Relaxed structures: In0.125Al0.6875Ga0.1875N/In0.25Ga0.75N on In0.1875Ga0.8125N(0001)

Each layer is strained to the substrate's lattice, and an alloy is one quasirandom cell.

Bulk In0.25Ga0.75N, strained in its (0001) plane (12 Ga, 4 In and 16 N atoms), relaxed in r2SCAN+rVV10:
32
Lattice="6.5 0 0 -3.25 5.6292 0 0 0 10.6869" pbc="T T T"
N 1.725 0.883 0.601
N 4.775 0.895 0.647
N -0.011 3.863 0.619
N 3.254 3.744 0.707
In 0.012 1.871 1.312
Ga 3.242 1.859 1.332
Ga -1.625 4.71 1.295
Ga 1.619 4.702 1.292
N -1.704 4.76 3.238
N 3.24 1.867 3.331
N 1.705 4.746 3.256
N 0.014 1.783 3.413
Ga 3.265 3.777 3.906
Ga 1.612 0.916 4.008
Ga 4.888 0.934 3.965
In -0.014 3.778 4.042
N 4.973 0.986 5.903
N 3.362 3.817 5.851
N 1.535 0.872 5.985
N -0.089 3.699 6.167
Ga -0.008 1.847 6.705
In 3.256 1.89 6.673
Ga -1.651 4.688 6.706
In 1.672 4.697 6.733
N -0.01 1.859 8.715
N -1.654 4.685 8.692
N 3.25 1.888 8.811
N 1.638 4.685 8.859
Ga -0.022 3.759 9.348
Ga 1.63 0.922 9.351
Ga 4.86 0.937 9.404
Ga 3.259 3.749 9.438

A superlattice of the two layers (15 Al, 23 Ga, 10 In and 48 N atoms), relaxed in r2SCAN:
96
Lattice="6.5 0 0 -3.25 5.6292 0 0 0 31.1855" pbc="T T T"
N 1.729 0.973 0.479
N 4.756 0.811 0.568
N 3.091 3.708 0.553
N 0.113 3.816 0.695
Ga 3.236 1.858 1.223
In -0.014 1.826 1.256
In -1.673 4.684 1.286
Al 1.611 4.681 1.27
N 3.251 1.828 3.225
N 1.604 4.719 3.199
N 0.006 1.866 3.413
N -1.588 4.717 3.42
Ga 3.235 3.742 3.85
Al 1.638 0.948 3.901
Al 4.871 0.928 3.852
Al 0.025 3.757 3.868
N 4.868 0.932 5.745
N 1.644 0.99 5.779
N 0.057 3.738 5.755
N 3.21 3.726 5.787
Al -0.001 1.878 6.307
Al 3.266 1.875 6.331
Ga -1.616 4.688 6.322
Al 1.63 4.699 6.322
N -0.008 1.876 8.207
N 3.272 1.883 8.201
N 1.638 4.702 8.19
N -1.625 4.685 8.274
Al 1.645 0.959 8.731
Al 0.033 3.76 8.749
Al 4.867 0.927 8.77
Al 3.227 3.743 8.773
N 1.726 1.01 10.58
N 0.146 3.825 10.606
N 4.793 0.845 10.662
N 3.117 3.722 10.663
Ga 3.252 1.877 11.308
In -1.621 4.691 11.315
Al 1.621 4.69 11.311
In 0.003 1.881 11.364
N 1.598 4.716 13.248
N 3.258 1.847 13.291
N 0.011 1.887 13.523
N -1.585 4.717 13.454
Al 1.672 0.944 13.947
Al 4.848 0.924 13.907
Ga 3.24 3.75 13.926
Al 0.026 3.797 13.954
N 1.758 0.908 15.805
N 4.767 0.887 15.784
N 0.029 3.887 15.828
N 3.254 3.752 15.892
In 0.008 1.872 16.443
Ga 3.262 1.869 16.524
Ga -1.607 4.724 16.454
Ga 1.64 4.72 16.497
N -1.696 4.767 18.403
N 3.259 1.878 18.516
N 1.722 4.76 18.451
N 0.021 1.788 18.558
Ga 4.906 0.948 19.134
Ga 3.281 3.787 19.075
Ga 1.618 0.925 19.152
In -0.006 3.781 19.182
N 3.369 3.823 21.018
N 1.537 0.877 21.135
N 4.981 0.995 21.071
N -0.086 3.703 21.313
Ga 0 1.856 21.847
In 3.254 1.893 21.811
Ga -1.643 4.695 21.847
In 1.671 4.7 21.87
N -1.656 4.686 23.835
N -0.012 1.86 23.861
N 3.239 1.884 23.952
N 1.627 4.682 23.999
Ga 1.621 0.92 24.49
Ga 4.855 0.937 24.52
Ga -0.03 3.756 24.484
Ga 3.253 3.748 24.552
N 1.705 0.875 26.436
N 4.763 0.889 26.446
N 3.243 3.74 26.504
N -0.03 3.852 26.452
In -0.016 1.856 27.137
Ga 3.236 1.861 27.112
Ga -1.653 4.695 27.113
Ga 1.614 4.697 27.071
N 1.706 4.744 29.023
N 3.239 1.872 29.096
N -1.75 4.737 29.074
N -0.033 1.758 29.259
Ga 1.63 0.929 29.745
Ga 3.206 3.747 29.739
Ga 4.829 0.899 29.78
In -0.004 3.787 29.777

A superlattice of the two layers (17 Al, 22 Ga, 9 In and 48 N atoms), relaxed in r2SCAN:
96
Lattice="6.5 0 0 -3.25 5.6292 0 0 0 31.1855" pbc="T T T"
N -0.016 1.849 0.695
N -1.614 4.707 0.689
N 3.241 1.82 0.814
N 1.582 4.709 0.844
Al 1.599 0.925 1.302
Al 4.875 0.936 1.339
Al -0.025 3.729 1.28
Ga 3.251 3.746 1.333
N 4.872 0.938 3.225
N 1.602 0.966 3.2
N 0.01 3.712 3.183
N 3.211 3.724 3.263
Al -0.018 1.867 3.79
Al 3.242 1.862 3.769
Ga -1.634 4.679 3.804
Al 1.607 4.684 3.753
N 1.614 4.685 5.638
N -0.017 1.867 5.686
N 3.246 1.868 5.654
N -1.639 4.677 5.753
Al 1.633 0.948 6.215
Al 4.845 0.912 6.226
Al 3.207 3.731 6.238
Al 0.019 3.753 6.227
N 4.775 0.831 8.126
N 1.717 0.998 8.066
N 3.105 3.713 8.142
N 0.133 3.819 8.087
In -0.016 1.869 8.83
Ga 3.244 1.865 8.796
In -1.631 4.681 8.814
Al 1.607 4.684 8.798
N 1.586 4.715 10.744
N 3.256 1.831 10.788
N 0.002 1.877 10.985
N -1.581 4.713 10.966
Al 4.862 0.927 11.417
Al 1.648 0.952 11.445
Ga 3.231 3.741 11.405
Al 0.025 3.764 11.454
N 4.865 0.934 13.319
N 1.659 0.998 13.318
N 0.065 3.745 13.345
N 3.212 3.724 13.358
Al 0.016 1.863 13.853
Al 3.259 1.872 13.931
Ga -1.619 4.712 13.871
Al 1.646 4.708 13.913
N 0.02 1.776 15.734
N 3.258 1.876 15.844
N 1.722 4.75 15.792
N -1.693 4.758 15.802
Ga 4.919 0.95 16.434
Ga 3.275 3.778 16.433
Ga 1.606 0.937 16.469
In 0.005 3.738 16.5
N 5 1.012 18.379
N 3.368 3.825 18.371
N 1.533 0.895 18.46
N -0.079 3.707 18.638
In 3.266 1.89 19.144
Ga 0.005 1.866 19.197
Ga -1.638 4.705 19.174
In 1.672 4.718 19.2
N -0.002 1.871 21.211
N -1.643 4.698 21.172
N 3.257 1.895 21.293
N 1.643 4.698 21.337
Ga 1.639 0.931 21.83
Ga -0.015 3.773 21.826
Ga 4.864 0.946 21.882
Ga 3.265 3.759 21.903
N 1.731 0.889 23.775
N 4.778 0.901 23.82
N -0.008 3.874 23.793
N 3.258 3.751 23.872
In 0.016 1.879 24.467
Ga 3.246 1.868 24.496
Ga -1.624 4.715 24.459
Ga 1.625 4.707 24.456
N 1.708 4.746 26.431
N -1.707 4.761 26.411
N 3.24 1.873 26.505
N 0.014 1.784 26.575
Ga 4.888 0.937 27.121
Ga 3.266 3.778 27.081
Ga 1.611 0.919 27.166
In -0.015 3.778 27.198
N 3.361 3.814 29.042
N 1.532 0.87 29.15
N 4.97 0.988 29.064
N -0.094 3.695 29.331
In 3.251 1.879 29.84
Ga -0.011 1.843 29.862
Ga -1.645 4.693 29.874
In 1.66 4.701 29.889
